Relaxed crystal structures

TaVBr6 (P-31m), relaxed in r2SCAN+rVV10:
{"group": "P-31m", "cell": {"a": 6.6, "c": 6.014}, "sites": [["Ta", "1a", 0, 0, 0], ["V", "1b", 0, 0, 0.5], ["Br", "6k", 0.3184, 0, 0.245]]}

NiV2Br6 (R-3), relaxed in r2SCAN+rVV10:
{"group": "R-3", "cell": {"a": 6.434, "c": 18.484}, "sites": [["V", "6c", 0, 0, 0.3332], ["Ni", "3a", 0, 0, 0], ["Br", "18f", 0.3249, -0.0006, 0.0793]]}

Fe2VBr6 (C2/m), relaxed in r2SCAN+rVV10:
{"group": "C2/m", "cell": {"a": 6.526, "b": 11.161, "c": 6.596, "beta": 109.54}, "sites": [["V", "2a", 0, 0, 0], ["Fe", "4g", 0, 0.3331, 0], ["Br", "4i", 0.7474, 0, 0.2376], ["Br", "8j", 0.2466, 0.1675, 0.239]]}

NiV2Br6 (Pnnm), relaxed in r2SCAN+rVV10:
{"group": "Pnnm", "cell": {"a": 5.905, "b": 6.254, "c": 11.476}, "sites": [["Ni", "2a", 0, 0, 0], ["V", "4e", 0, 0, 0.334], ["Br", "4g", 0.2556, 0.3376, 0], ["Br", "8h", 0.2624, 0.3414, 0.3362]]}

NiV2Br6 (P2/m), relaxed in r2SCAN+rVV10:
{"group": "P2/m", "cell": {"a": 6.442, "b": 11.068, "c": 5.985, "beta": 90.47}, "sites": [["Ni", "1a", 0, 0, 0], ["Ni", "1h", 0.5, 0.5, 0.5], ["V", "2i", 0, 0.3394, 0], ["V", "2j", 0.5, 0.1721, 0], ["Br", "2m", 0.3314, 0, 0.2413], ["Br", "4o", 0.8391, 0.1652, 0.2378], ["Br", "2n", 0.8311, 0.5, 0.256], ["Br", "4o", 0.3299, 0.3317, 0.2616]]}

Fe2VBr6 (P2/m), relaxed in r2SCAN+rVV10:
{"group": "P2/m", "cell": {"a": 6.477, "b": 11.276, "c": 6.044, "beta": 89.82}, "sites": [["V", "1a", 0, 0, 0], ["V", "1h", 0.5, 0.5, 0.5], ["Fe", "2i", 0, 0.3355, 0], ["Fe", "2j", 0.5, 0.1689, 0], ["Br", "2m", 0.335, 0, 0.2444], ["Br", "4o", 0.8314, 0.1679, 0.2384], ["Br", "2n", 0.8372, 0.5, 0.2455], ["Br", "4o", 0.328, 0.3301, 0.2544]]}

Mn2VBr6 (P2/m), relaxed in r2SCAN+rVV10:
{"group": "P2/m", "cell": {"a": 6.576, "b": 11.398, "c": 6.085, "beta": 90.03}, "sites": [["V", "1a", 0, 0, 0], ["V", "1h", 0.5, 0.5, 0.5], ["Mn", "2i", 0, 0.3355, 0], ["Mn", "2j", 0.5, 0.1689, 0], ["Br", "2m", 0.3295, 0, 0.2462], ["Br", "4o", 0.8349, 0.1656, 0.2423], ["Br", "2n", 0.8335, 0.5, 0.252], ["Br", "4o", 0.3312, 0.3324, 0.2595]]}
